Relaxed surfaces of Ca3Si4 (P63/m)

Miller indices refer to the conventional cell with roughly a = 8.5 Å, c = 14.9 Å. A slab's termination, or an adsorbate's site, needn't be the most stable one. Unless it was free, the lattice is the bulk crystal's, which may come from another functional.

A (0001) slab (36 Ca and 48 Si atoms), relaxed in r2SCAN:
84
Lattice="8.529 0 0 0 14.7727 0 0 0 29.9099" pbc="T T F"
Ca 8.5 0.01 7.705
Si 4.209 12.345 8.229
Si 0.055 4.888 8.27
Si 7.649 2.626 8.987
Ca 5.287 4.442 9.049
Ca 1.249 7.985 9.031
Ca 6.344 9.703 9.023
Si 6.638 12.713 8.985
Si 2.664 14.218 9.004
Si 2.382 5.288 9.078
Si 7.099 6.755 9.052
Si 3.436 10.114 9.079
Ca 5.322 0.589 9.227
Ca 1.071 11.735 9.216
Ca 2.061 2.469 9.252
Ca 4.287 7.398 11.091
Si 2.995 0.411 11.244
Si 6.664 2.397 11.218
Si 4.263 2.476 11.248
Ca 0.001 4.93 11.207
Si 7.292 7.779 11.222
Si 0.004 9.834 11.198
Si 2.419 9.803 11.247
Si 7.364 11.948 11.205
Ca 4.271 12.306 11.197
Si 3.12 4.595 11.261
Ca 8.509 14.763 11.385
Si 7.799 2.599 13.289
Si 2.37 5.441 13.338
Si 6.913 6.716 13.313
Si 3.532 10.014 13.332
Si 6.627 12.835 13.285
Si 2.612 14.093 13.309
Ca 5.325 0.695 13.525
Ca 2.198 2.424 13.53
Ca 5.267 4.279 13.513
Ca 1.081 8.086 13.501
Ca 6.469 9.794 13.491
Ca 0.984 11.65 13.511
Si 0.001 4.917 14.077
Si 4.265 12.315 14.077
Ca 4.271 7.392 14.895
Ca 8.522 14.767 15.015
Si 4.264 2.469 15.833
Si 0 9.844 15.833
Ca 7.527 3.107 16.397
Ca 2.066 4.963 16.38
Ca 7.469 6.691 16.385
Ca 3.281 10.509 16.399
Ca 6.324 12.365 16.418
Ca 3.183 14.073 16.408
Si 5.88 0.67 16.597
Si 1.895 1.945 16.572
Si 4.994 4.787 16.621
Si 1.652 8.066 16.601
Si 6.167 9.324 16.625
Si 0.732 12.145 16.578
Ca 4.284 7.397 18.525
Si 1.144 2.792 18.649
Ca 4.263 2.456 18.703
Si 0.001 4.91 18.661
Si 6.13 4.99 18.692
Si 1.27 6.976 18.666
Ca 8.523 9.853 18.713
Si 5.429 10.211 18.705
Si 4.261 12.325 18.712
Si 1.846 12.356 18.663
Si 5.501 14.38 18.688
Ca 8.506 14.761 18.819
Ca 2.204 4.918 20.657
Ca 7.472 6.798 20.683
Ca 3.194 10.424 20.694
Si 1.883 2.098 20.831
Si 0.829 12.045 20.831
Si 5.694 0.632 20.858
Ca 7.506 2.945 20.861
Si 5.145 4.761 20.922
Si 1.6 7.941 20.906
Si 6.156 9.446 20.925
Ca 6.449 12.456 20.887
Ca 3.016 14.174 20.878
Si 4.21 2.499 21.64
Si 0.056 9.814 21.681
Ca 4.293 7.376 22.205

A (0001) slab (18 Ca and 24 Si atoms), relaxed in r2SCAN with the first 15 atoms held:
42
Lattice="8.529 0 0 -4.2645 7.3864 0 0 0 29.0479" pbc="T T F"
Si -0.736 2.621 13.309
Si 2.363 5.439 13.309
Si -1.627 6.713 13.309
Ca 5.334 0.693 13.508
Ca 2.198 2.42 13.508
Ca 5.261 4.273 13.508
Si 0 4.924 14.093
Ca 0 0 14.955
Si 4.265 2.462 15.817
Ca -0.997 3.113 16.402
Ca 2.067 4.966 16.402
Ca -1.07 6.693 16.402
Si 5.891 0.673 16.601
Si 1.902 1.948 16.601
Si 5.001 4.765 16.601
Ca 0 0 7.685
Si 0 4.924 8.154
Si -0.821 2.62 8.974
Si 2.406 5.366 8.974
Si -1.585 6.787 8.974
Ca 5.342 0.591 9.23
Ca 2.105 2.464 9.23
Ca 5.346 4.331 9.23
Si 3.03 0.374 11.215
Si 6.691 2.437 11.215
Si 3.073 4.576 11.215
Ca 0 4.924 11.18
Si 4.265 2.462 11.25
Ca 0 0 11.386
Ca 4.265 2.462 18.651
Si 1.161 2.843 18.672
Si 0 4.924 18.713
Si -2.383 4.959 18.672
Si 1.222 6.97 18.672
Ca 0 0 18.833
Si 5.745 0.611 20.825
Si 1.921 2.105 20.825
Si 5.127 4.67 20.825
Ca -1.007 2.939 20.865
Ca 2.223 5.044 20.865
Ca -1.216 6.789 20.865
Si 4.265 2.462 21.492

A (10-10) slab (36 Ca and 48 Si atoms), relaxed in r2SCAN with the first 28 atoms held:
84
Lattice="8.529 0 0 0 14.8899 0 0 0 28.5382" pbc="T T F"
Ca 7.532 8.892 12.476
Ca 7.532 13.443 12.476
Si 1.152 11.167 12.765
Si 7.793 1.646 12.969
Si 7.793 5.799 12.969
Si 4.265 3.722 13.128
Si 4.265 8.307 13.128
Ca 4.265 11.167 13.128
Si 4.265 14.028 13.128
Ca 2.198 1.447 13.17
Si 6.659 3.722 13.18
Ca 2.198 5.998 13.17
Si 1.902 9.091 13.642
Si 1.902 13.244 13.642
Ca 5.334 1.447 14.896
Ca 5.334 5.998 14.896
Si 5.891 9.091 14.917
Si 5.891 13.244 14.917
Si 3.022 3.722 15.175
Ca 0 0 15.59
Ca 0 3.722 15.59
Ca 0 7.445 15.59
Ca 0 11.167 15.59
Si 5.507 11.167 16.005
Si 2.638 1.646 16.263
Si 2.638 5.799 16.263
Ca 3.195 8.892 16.283
Ca 3.195 13.443 16.283
Ca 0.823 1.351 7.516
Ca 0.823 6.094 7.516
Si 7.427 3.722 7.627
Si 1.857 9.071 7.691
Si 1.857 13.264 7.691
Si 0.882 11.167 8.175
Ca 4.199 7.448 8.348
Ca 4.199 14.887 8.348
Ca 4.539 3.722 8.528
Ca 3.892 11.167 8.58
Si 6.812 1.662 8.811
Si 6.812 5.783 8.811
Ca 7.533 8.931 8.88
Ca 7.533 13.404 8.88
Si 2.327 1.657 10.078
Si 2.327 5.787 10.078
Ca 8.48 3.722 10.597
Si 0.04 11.167 10.599
Si 6.168 11.167 10.595
Si 8.466 0.859 10.657
Si 8.466 6.586 10.657
Ca 2.035 8.827 10.703
Ca 2.035 13.508 10.703
Si 4.996 9.109 10.825
Si 4.996 13.226 10.825
Si 3.045 3.722 11.061
Ca 5.269 1.43 11.346
Ca 5.269 6.015 11.346
Si 6.697 1.703 17.485
Si 6.697 5.742 17.485
Ca 6.296 8.884 17.946
Ca 6.296 13.451 17.946
Si 4.317 0.887 18.037
Ca 4.335 3.722 17.962
Si 4.317 6.557 18.037
Si 1.919 11.167 18.014
Si 0.752 9.119 18.107
Si 4.271 11.167 18.098
Si 0.752 13.215 18.107
Si 7.353 3.722 18.581
Ca 0.945 1.443 18.784
Ca 0.945 6.002 18.784
Ca 3.223 8.783 20.04
Ca 3.223 13.552 20.04
Si 3.491 1.658 20.182
Si 3.491 5.787 20.182
Si 8.307 8.32 20.211
Ca 8.357 11.167 20.245
Si 8.307 14.015 20.211
Si 2.373 3.722 20.296
Si 5.273 11.167 20.308
Ca 6.434 1.471 20.636
Ca 6.434 5.973 20.636
Si 8.518 3.722 20.704
Si 6.271 9.088 21.016
Si 6.271 13.247 21.016

A (11-20) slab (54 Ca and 72 Si atoms), relaxed in r2SCAN:
126
Lattice="14.7727 0 0 0 14.8899 0 0 0 27.8136" pbc="T T F"
Ca 9.809 11.177 7.58
Si 4.989 11.48 7.577
Si 9.894 14.056 7.715
Ca 14.702 14.667 7.75
Si 9.924 8.261 7.929
Ca 0.068 10.814 7.911
Si 12.074 9.144 8.167
Si 12.136 13.235 8.16
Ca 8.117 1.382 8.621
Ca 11.783 6.055 8.593
Si 7.016 11.147 8.609
Si 2.933 11.165 8.6
Ca 11.6 1.404 8.661
Ca 8.112 6.036 8.65
Si 8.046 13.242 9.029
Si 8.03 9.082 9.169
Si 1.95 13.245 9.328
Ca 4.985 8.898 9.37
Si 2.017 9.101 9.422
Si 12.355 11.184 9.411
Ca 4.97 13.658 9.462
Si 9.939 3.734 9.66
Ca 2.329 6.086 9.653
Ca 2.475 1.472 9.765
Si 5.472 5.812 10.037
Si 14.112 1.574 10.116
Si 5.522 1.736 10.078
Si 14.097 5.78 10.242
Si 0.436 3.695 10.324
Si 4.516 3.772 10.417
Ca 14.118 8.774 10.634
Ca 14.088 13.374 10.75
Ca 10.485 13.426 10.773
Ca 10.489 8.891 10.883
Si 9.968 1.725 11.047
Si 10.002 5.741 11.007
Ca 7.47 3.731 11.709
Ca 12.311 3.695 11.742
Si 2.453 3.752 11.73
Ca 2.472 11.177 11.723
Si 2.45 14.039 11.745
Ca 7.367 0.013 11.788
Si 12.298 0.834 11.752
Si 12.308 6.539 11.789
Ca 7.349 7.457 11.783
Si 2.463 8.324 11.759
Si 12.313 11.137 11.804
Ca 7.348 11.168 11.752
Si 4.777 9.115 12.451
Si 4.749 13.248 12.459
Ca 4.265 1.432 12.845
Ca 0.708 1.458 12.832
Ca 4.25 6.051 12.806
Ca 0.711 5.991 12.861
Si 10.21 11.17 12.954
Si 14.375 11.167 13.029
Si 0.673 9.09 13.369
Si 0.685 13.244 13.391
Si 4.905 11.179 13.646
Si 9.326 13.245 13.648
Si 9.329 9.091 13.71
Ca 12.378 8.884 13.845
Ca 12.343 13.435 13.86
Ca 9.781 1.439 13.968
Ca 9.816 5.99 13.954
Si 12.83 1.646 14.103
Si 2.482 3.734 14.168
Si 12.833 5.8 14.166
Si 6.714 1.645 14.444
Si 6.701 5.799 14.423
Si 7.784 3.722 14.785
Si 11.949 3.725 14.859
Ca 3.121 8.877 14.968
Ca 6.679 8.903 14.982
Ca 6.675 13.436 14.953
Ca 3.136 13.496 15.007
Si 2.609 1.67 15.363
Si 2.637 5.804 15.355
Ca 0.037 0.012 16.031
Si 9.846 3.692 16.01
Ca 0.019 7.458 16.025
Si 9.851 13.984 16.025
Si 4.924 0.879 16.055
Ca 0.039 3.723 16.062
Ca 4.915 3.732 16.09
Si 4.936 6.594 16.068
Si 9.861 8.279 16.062
Ca 9.848 11.14 16.072
Si 4.933 11.197 16.084
Ca 14.689 11.176 16.105
Si 12.191 9.17 16.767
Si 12.158 13.186 16.807
Ca 11.67 1.446 16.931
Ca 11.674 5.981 17.041
Ca 8.071 5.929 17.064
Ca 8.041 1.329 17.18
Si 2.871 11.217 17.397
Si 6.951 11.14 17.49
Si 8.062 13.225 17.572
Si 8.047 9.019 17.698
Si 1.865 9.181 17.736
Si 1.914 13.257 17.777
Ca 4.911 8.917 18.049
Si 12.22 11.179 18.154
Ca 5.057 13.531 18.16
Ca 2.402 1.453 18.444
Si 5.37 1.656 18.391
Si 9.804 3.739 18.403
Ca 2.416 6.213 18.352
Si 5.437 5.8 18.486
Si 14.129 1.637 18.645
Si 14.113 5.797 18.785
Si 0.37 3.702 19.205
Si 4.453 3.72 19.214
Ca 10.559 8.849 19.152
Ca 14.042 8.827 19.193
Ca 10.376 13.5 19.221
Ca 14.047 13.481 19.163
Si 10.085 1.699 19.646
Si 10.023 5.79 19.653
Si 12.235 0.816 19.885
Ca 7.318 3.369 19.902
Si 12.265 6.611 20.099
Ca 7.457 7.222 20.064
Ca 12.35 3.732 20.234
Si 2.397 4.035 20.236

A (11-21) slab (54 Ca and 72 Si atoms), relaxed in r2SCAN with the first 44 atoms held:
126
Lattice="14.7727 0 0 7.3864 15.4885 0 0 0 27.0818" pbc="T T F"
Si 12.311 5.154 11.372
Ca 7.386 5.983 11.61
Si 17.235 6.812 11.847
Ca 17.193 15.1 12.071
Ca 4.273 4.317 12.17
Ca 15.466 4.297 12.24
Ca 14.079 12.044 12.233
Ca 10.5 12.023 12.303
Si 20.211 15.246 12.284
Si 14.1 15.17 12.549
Ca 7.386 9.562 12.635
Si 12.311 9.562 12.635
Ca 17.235 9.562 12.635
Si 4.765 7.363 12.77
Si 2.41 1.745 12.886
Ca 9.806 3.987 13.324
Si 12.825 3.75 13.428
Si 17.235 12.312 13.422
Si 10.007 14.925 13.405
Si 7.801 1.572 13.49
Si 11.948 1.547 13.577
Si 15.446 7.117 13.627
Si 6.713 3.675 13.692
Si 10.211 9.245 13.742
Ca 7.386 13.14 13.66
Si 14.358 9.219 13.829
Si 9.334 7.042 13.891
Si 19.538 11.355 13.914
Si 12.311 13.969 13.897
Ca 12.353 6.805 13.995
Si 4.977 9.047 14.433
Si 2.621 3.429 14.549
Ca 4.924 1.23 14.684
Si 9.848 1.23 14.684
Ca 14.773 1.23 14.684
Si 15.446 11.11 14.77
Si 9.334 11.034 15.035
Ca 19.046 14.257 15.016
Ca 3.113 6.475 15.149
Ca 6.693 6.495 15.079
Ca 15.466 14.237 15.086
Ca 12.353 11.18 15.248
Si 4.924 3.98 15.472
Ca 14.773 4.809 15.709
Ca 14.686 7.157 7.783
Ca 2.409 0.645 8.054
Ca 11.596 5.214 8.11
Si 9.945 7.67 8.095
Ca 8.048 5.362 8.192
Ca 6.961 13.268 8.236
Si 19.797 10.839 8.288
Ca 18.018 13.235 8.33
Si 14.076 0.772 8.419
Si 5.425 0.939 8.449
Si 12.125 8.477 8.58
Ca 9.858 10.585 8.652
Si 9.754 2.877 8.803
Ca 14.774 10.665 8.967
Si 10.098 0.578 9.145
Si 15.18 2.749 9.155
Si 4.499 2.782 9.318
Ca 2.473 5.121 9.278
Si 17.709 10.438 9.425
Si 9.825 13.356 9.401
Si 5.463 4.89 9.498
Si 8.055 8.25 9.523
Ca 14.676 14.456 9.507
Si 14.106 4.858 9.554
Si 6.964 10.385 9.613
Ca 4.999 7.998 9.657
Si 16.735 8.223 9.68
Si 12.156 12.48 9.663
Si 19.764 15.157 9.804
Si 12.317 10.176 10.349
Si 2.411 2.387 10.537
Ca 12.346 2.394 10.536
Si 10.052 4.558 10.468
Ca 7.301 2.423 10.571
Si 8.072 12.179 10.747
Si 16.717 12.149 10.87
Ca 8.076 15.399 11.01
Ca 11.612 15.353 10.976
Ca 10.493 7.6 11.135
Ca 14.113 7.674 11.051
Ca 19.772 12.301 11.106
Si 9.798 5.674 15.93
Ca 11.653 3.168 16.162
Ca 9.784 13.988 16.198
Ca 6.696 10.883 16.306
Ca 17.943 10.917 16.345
Ca 8.012 3.207 16.43
Si 12.841 14.113 16.451
Si 21.478 14.094 16.563
Ca 15.022 8.398 16.677
Si 4.988 8.386 16.781
Ca 9.79 8.429 16.772
Si 11.997 6.208 16.921
Si 9.825 0.586 16.965
Si 5.354 2.565 17.543
Si 9.76 11.169 17.5
Ca 2.396 2.807 17.649
Si 17.402 13.776 17.642
Si 0.428 0.402 17.685
Si 14.13 2.552 17.746
Si 8.049 6.011 17.664
Si 4.434 0.36 17.814
Si 16.726 5.907 17.827
Ca 14.894 11.876 17.842
Si 19.724 12.9 17.898
Si 17.711 8.002 18.009
Ca 5.054 5.562 18.143
Si 7.013 8.08 18.132
Si 11.967 10.268 18.242
Si 12.52 8.045 18.261
Ca 7.341 0.419 18.453
Ca 12.335 0.172 18.623
Si 10.098 2.231 18.721
Si 16.766 9.852 18.875
Si 8.088 10.061 18.898
Ca 11.524 13.11 18.987
Si 9.747 15.451 18.994
Ca 14.081 5.428 19.058
Ca 7.813 13.04 19.083
Si 12.244 3.055 19.176
Ca 10.293 5.235 19.205
Ca 5.01 10.126 19.274

A (11-21) slab (54 Ca and 72 Si atoms), relaxed in r2SCAN with the first 44 atoms held:
126
Lattice="14.7727 0 0 7.3864 15.4885 0 0 0 27.0818" pbc="T T F"
Si 12.311 5.154 11.372
Ca 7.386 5.983 11.61
Si 17.235 6.812 11.847
Ca 17.193 15.1 12.071
Ca 4.273 4.317 12.17
Ca 15.466 4.297 12.24
Ca 14.079 12.044 12.233
Ca 10.5 12.023 12.303
Si 20.211 15.246 12.284
Si 14.1 15.17 12.549
Ca 7.386 9.562 12.635
Si 12.311 9.562 12.635
Ca 17.235 9.562 12.635
Si 4.765 7.363 12.77
Si 2.41 1.745 12.886
Ca 9.806 3.987 13.324
Si 12.825 3.75 13.428
Si 17.235 12.312 13.422
Si 10.007 14.925 13.405
Si 7.801 1.572 13.49
Si 11.948 1.547 13.577
Si 15.446 7.117 13.627
Si 6.713 3.675 13.692
Si 10.211 9.245 13.742
Ca 7.386 13.14 13.66
Si 14.358 9.219 13.829
Si 9.334 7.042 13.891
Si 19.538 11.355 13.914
Si 12.311 13.969 13.897
Ca 12.353 6.805 13.995
Si 4.977 9.047 14.433
Si 2.621 3.429 14.549
Ca 4.924 1.23 14.684
Si 9.848 1.23 14.684
Ca 14.773 1.23 14.684
Si 15.446 11.11 14.77
Si 9.334 11.034 15.035
Ca 19.046 14.257 15.016
Ca 3.113 6.475 15.149
Ca 6.693 6.495 15.079
Ca 15.466 14.237 15.086
Ca 12.353 11.18 15.248
Si 4.924 3.98 15.472
Ca 14.773 4.809 15.709
Ca 14.684 7.157 7.785
Ca 2.402 0.655 8.056
Ca 11.599 5.228 8.117
Si 9.939 7.686 8.092
Ca 8.065 5.359 8.176
Ca 6.955 13.274 8.239
Si 19.791 10.847 8.297
Ca 18.007 13.255 8.33
Si 14.081 0.768 8.44
Si 5.431 0.946 8.441
Si 12.125 8.484 8.583
Si 9.81 2.91 8.716
Ca 9.859 10.59 8.651
Ca 14.774 10.666 8.967
Si 10.037 0.594 9.178
Si 15.179 2.753 9.158
Si 4.512 2.784 9.329
Ca 2.475 5.121 9.277
Si 17.705 10.44 9.429
Si 9.831 13.364 9.407
Si 5.469 4.892 9.49
Si 8.052 8.259 9.521
Ca 14.687 14.462 9.519
Si 14.108 4.863 9.565
Si 6.965 10.393 9.61
Ca 5 8.002 9.651
Si 16.737 8.222 9.68
Si 12.157 12.486 9.667
Si 19.742 15.165 9.801
Si 12.317 10.181 10.351
Si 2.416 2.39 10.538
Ca 7.374 2.423 10.538
Ca 12.323 2.4 10.527
Si 10.027 4.542 10.466
Si 8.072 12.185 10.745
Si 16.717 12.151 10.872
Ca 8.08 15.398 11.017
Ca 11.619 15.362 10.978
Ca 10.492 7.591 11.129
Ca 14.112 7.672 11.051
Ca 19.77 12.309 11.106
Si 9.801 5.675 15.931
Ca 11.653 3.168 16.165
Ca 9.785 13.987 16.198
Ca 6.694 10.886 16.303
Ca 17.941 10.918 16.345
Ca 8.013 3.207 16.429
Si 12.84 14.112 16.451
Si 21.478 14.093 16.564
Ca 15.016 8.395 16.678
Si 4.987 8.388 16.782
Ca 9.794 8.431 16.77
Si 12 6.21 16.92
Si 9.826 0.583 16.964
Si 5.352 2.566 17.543
Si 9.765 11.169 17.501
Si 17.402 13.772 17.637
Si 0.426 0.4 17.686
Ca 2.394 2.806 17.651
Si 8.048 6.012 17.66
Si 4.437 0.36 17.814
Si 14.13 2.549 17.752
Si 16.726 5.905 17.829
Ca 14.892 11.874 17.838
Si 19.723 12.898 17.901
Si 17.71 7.999 18.008
Ca 5.055 5.56 18.142
Si 7.015 8.081 18.128
Si 11.973 10.268 18.24
Si 12.517 8.042 18.268
Ca 7.344 0.424 18.458
Ca 12.332 0.17 18.627
Si 10.094 2.226 18.72
Si 16.766 9.849 18.877
Si 8.084 10.063 18.89
Ca 11.526 13.11 18.987
Si 9.747 15.45 18.993
Ca 14.076 5.424 19.058
Ca 7.815 13.039 19.084
Si 12.242 3.049 19.18
Ca 10.293 5.228 19.198
Ca 5.012 10.128 19.272

A (10-13) slab (54 Ca and 72 Si atoms), relaxed in r2SCAN with the first 45 atoms held:
126
Lattice="8.529 0 0 4.2645 26.6971 0 0 0 27.1841" pbc="T T F"
Ca 4.265 8.272 11.435
Ca 6.462 17.251 11.63
Si 3.529 17.529 11.682
Ca 4.265 14.435 11.778
Si 5.001 11.342 11.874
Ca 2.067 11.62 11.927
Ca 4.265 20.599 12.121
Ca 6.331 2.951 12.269
Si 7.378 20.298 12.324
Ca 5.334 24.487 12.25
Si 0.736 2.895 12.546
Ca 9.599 15.818 12.593
Ca 8.529 6.228 12.808
Si 11.167 23.242 12.847
Si 5.507 5.884 13.04
Ca 7.532 10.082 12.96
Si 8.529 0.546 13.18
Ca 3.268 1.413 13.303
Si 1.902 9.003 13.445
Si 6.902 14.795 13.52
Si 10.923 18.512 13.524
Si 8.529 18.555 13.495
Si 6.627 22.184 13.558
Si 4.265 9.867 13.809
Ca 8.529 24.719 13.838
Si 8.529 12.873 13.867
Si 6.166 0.556 14.118
Si 1.87 4.228 14.152
Si 4.265 4.185 14.181
Si 5.891 7.945 14.156
Si 2.363 13.737 14.231
Ca 9.526 21.327 14.373
Si 4.265 22.194 14.496
Si 7.286 16.856 14.636
Ca 5.261 12.658 14.716
Si 5.891 26.195 14.829
Ca 4.265 16.512 14.868
Ca 3.195 6.922 15.083
Si 3.529 19.845 15.13
Si 5.416 2.442 15.352
Ca 6.462 19.789 15.407
Ca 11.724 24.95 15.426
Ca 8.529 2.141 15.554
Ca 2.198 11.12 15.749
Si 7.793 11.398 15.802
Si 7.799 23.429 7.739
Ca 10.678 23.659 7.74
Ca 8.656 20.492 7.8
Ca 8.454 26.561 7.912
Si 9.158 17.427 8.008
Ca 6.334 17.639 8.015
Ca 5.085 3.974 8.245
Ca 2.181 9.216 8.307
Si 11.467 26.418 8.273
Si 5.063 9.059 8.402
Si 2.756 2.486 8.722
Ca 5.353 22.063 8.671
Ca 4.333 12.234 8.858
Ca 3.156 16.311 8.907
Si 4.298 6.77 8.987
Si 9.868 11.978 8.967
Si 8.326 15.589 9.12
Si 5.981 15.042 9.228
Ca 7.459 7.683 9.332
Si 11.186 21.02 9.305
Si 6.623 1.676 9.4
Si 6.675 24.614 9.427
Si 4.296 24.762 9.362
Ca 8.706 4.021 9.607
Si 4.253 19.058 9.675
Si 1.846 6.707 9.842
Si 8.542 10.338 10.017
Si 10.132 14.06 9.967
Si 6.171 10.321 10.098
Si 6.588 19.829 10.112
Ca 1.012 0.763 10.248
Si 4.256 1.57 10.327
Si 11.634 23.034 10.546
Si 5.844 5.617 10.661
Ca 9.573 18.902 10.674
Ca 8.591 22.642 10.799
Ca 7.452 13.079 10.895
Si 7.796 25.931 11.021
Si 9.695 8.586 11.216
Ca 3.158 4.399 11.31
Ca 10.716 25.973 11.283
Ca 8.489 8.301 15.938
Si 9.325 5.191 16.031
Ca 6.366 5.469 16.148
Ca 8.523 14.48 16.24
Ca 6.416 23.495 16.271
Ca 9.644 18.355 16.381
Si 3.087 14.152 16.466
Si 9.311 23.504 16.621
Ca 5.31 9.733 16.752
Si 6.944 17.136 17.007
Ca 4.278 0.187 17.053
Ca 3.36 3.913 17.187
Si 5.5 26.439 17.172
Si 8.563 21.174 17.339
Ca 11.852 22.036 17.455
Si 6.202 2.859 17.575
Si 6.604 12.461 17.554
Si 4.23 12.407 17.677
Si 10.94 16.039 17.828
Si 8.567 3.639 17.945
Si 2.653 8.62 17.85
Si 4.488 7.062 18.02
Ca 4.093 18.734 18.061
Si 1.623 1.803 18.291
Ca 5.313 15.077 18.345
Si 6.193 21.118 18.276
Si 4.319 24.703 18.309
Si 10.472 24.786 18.264
Si 6.687 7.724 18.381
Si 2.857 10.773 18.693
Si 8.47 15.985 18.694
Ca 9.301 6.385 18.785
Ca 8.392 10.545 18.827
Si 10.101 20.256 18.938
Ca 7.549 0.689 19.02
Si 5.886 23.246 19.19
Si 7.697 13.693 19.279
Ca 10.582 13.543 19.374
Ca 7.753 18.808 19.403
Ca 8.748 22.839 19.702

A (12-31) slab (72 Ca and 96 Si atoms), relaxed in r2SCAN with the first 73 atoms held:
168
Lattice="17.1596 0 0 6.5614 19.9221 0 0 0 27.3392" pbc="T T F"
Si 15.889 15.756 11.542
Si 6.069 8.135 11.597
Ca 14.031 9.29 11.612
Ca 10.469 11.071 11.576
Si 1.967 4.185 11.671
Si 17.144 7.873 11.771
Ca 12.858 16.34 11.82
Si 7.624 16.77 11.776
Ca 3.58 1.509 11.858
Si 17.698 2.297 11.861
Si 8.5 3.452 11.876
Si 13.668 3.62 11.999
Si 6.134 3.33 12.054
Ca 18.371 17.076 12.069
Ca 2.945 8.845 12.18
Ca 17.261 11.008 12.298
Ca 14.417 13.172 12.415
Ca 16.15 4.94 12.526
Si 11.228 18.687 12.541
Si 20.853 18.397 12.596
Ca 7.22 0.585 12.738
Si 8.862 18.564 12.72
Si 16.824 19.719 12.734
Si 9.738 5.247 12.82
Ca 4.504 5.677 12.775
Si 17.378 14.143 12.824
Si 15.395 17.831 12.924
Ca 6.894 10.945 13.019
Ca 20.491 12.727 12.984
Si 11.294 13.882 12.998
Si 18.633 6.261 13.053
Si 1.11 0.591 13.441
Ca 11.169 2.686 13.576
Ca 8.453 7.777 13.614
Si 11.284 9.142 13.65
Si 20.982 16.06 13.59
Ca 15.268 1.19 13.726
Si 9.301 12.829 13.749
Ca 6.561 14.445 13.67
Si 18.999 19.748 13.689
Ca 12.552 6.282 13.763
Si 5.451 8.377 13.898
Si 5.088 2.707 14.286
Si 18.989 15.008 14.341
Ca 6.229 17.945 14.32
Si 14.888 11.059 14.415
Ca 9.791 16.163 14.356
Si 13.983 3.721 14.52
Si 12.905 14.747 14.515
Ca 2.058 3.291 14.564
Ca 16.501 8.382 14.602
Si 13.458 9.171 14.605
Si 4.261 10.326 14.62
Si 9.429 10.493 14.743
Ca 7.571 4.027 14.813
Si 19.055 10.203 14.798
Ca 15.865 15.718 14.924
Ca 13.022 17.882 15.042
Ca 3.617 0.123 15.159
Si 10.053 5.348 15.34
Si 17.587 5.638 15.285
Ca 11.911 11.814 15.27
Si 15.221 5.515 15.464
Si 6.023 6.671 15.478
Ca 2.981 7.459 15.482
Ca 17.424 12.55 15.519
Si 6.577 1.095 15.568
Si 5.499 12.12 15.564
Si 0.493 0.833 15.742
Si 4.594 4.782 15.668
Ca 16.252 19.6 15.728
Si 14.393 13.134 15.797
Ca 19.814 17.819 15.763
Ca 21.981 17.044 7.711
Si 9.083 15.281 8.2
Si 7.161 18.876 8.2
Ca 10.367 12.497 8.343
Ca 6.503 13.785 8.268
Si 20.641 14.546 8.252
Ca 15.274 0.555 8.454
Si 1.992 0.798 8.469
Si 11.348 15.416 8.91
Si 4.257 1.016 8.998
Ca 14.428 14.69 9.033
Si 12.763 17.305 9.002
Si 20.038 8.877 9.052
Ca 17.053 9.437 9.092
Si 19.352 16.414 9.128
Ca 17.503 3.367 9.191
Si 11.938 9.978 9.228
Si 7.356 16.608 9.258
Ca 5.404 10.187 9.435
Si 17.009 16.225 9.35
Ca 7.071 1.927 9.578
Ca 4.208 4.05 9.583
Ca 9.794 18.03 9.618
Si 13.177 11.762 9.806
Ca 18.074 13.526 9.776
Ca 18.698 6.488 9.85
Si 7.871 11.524 9.949
Si 21.099 12.849 9.87
Si 4.462 7.277 9.974
Si 15.472 11.807 9.955
Ca 15.33 18.542 10.009
Si 15.773 6.714 10.068
Si 20.524 18.276 10.058
Si 19.66 10.977 10.181
Si 12.255 19.29 10.284
Ca 11.178 4.125 10.437
Ca 7.488 5.922 10.547
Si 11.918 13.686 10.618
Si 8.067 9.167 10.722
Ca 10.919 7.73 10.832
Ca 21.967 15.69 10.837
Si 15.441 2.283 10.919
Si 13.619 5.948 10.89
Ca 12.689 0.819 10.988
Si 9.722 1.484 11
Si 6.032 12.862 11.03
Ca 8.917 14.239 11.023
Ca 23.423 19.291 11.045
Si 8.281 6.653 16.335
Si 13.949 7.491 16.329
Ca 21.374 14.656 16.311
Si 7.107 16.038 16.337
Si 10.157 3.01 16.421
Ca 10.911 8.155 16.437
Ca 6.991 9.551 16.419
Ca 12.815 1.237 16.52
Ca 8.26 13.209 16.497
Si 22.231 19.728 16.641
Si 18.372 15.212 16.722
Ca 16.259 3.055 16.78
Ca 12.538 4.845 16.893
Si 17.902 9.646 17.017
Si 8.098 2.054 17.193
Si 9.754 10.728 17.154
Si 10.621 17.917 17.175
Ca 14.9 10.359 17.32
Si 2.133 1.729 17.372
Si 14.818 17.071 17.387
Si 22.426 17.362 17.405
Si 9.186 16.017 17.541
Si 17.11 17.133 17.543
Ca 5.191 2.618 17.577
Ca 20.412 10.873 17.628
Ca 12.212 15.401 17.585
Ca 2.411 5.014 17.773
Ca 16.521 7.026 17.753
Ca 7.741 18.721 17.914
Si 13.269 12.722 17.968
Si 5.725 12.191 18.084
Si 10.93 12.528 18.093
Si 18.363 18.908 18.117
Si 3.737 0.167 18.239
Ca 13.257 19.445 18.243
Si 19.173 8.007 18.316
Ca 15.848 14.227 18.303
Ca 6.313 6.538 18.399
Si 17.46 11.609 18.35
Si 18.914 13.468 18.407
Ca 19.93 16.386 18.998
Si 4.128 8.279 19.097
Si 5.786 9.868 19.139
Si 21.176 13.578 19.109
Si 9.606 14.254 19.141
Ca 6.627 15.02 19.091
Ca 8.281 11.514 19.53
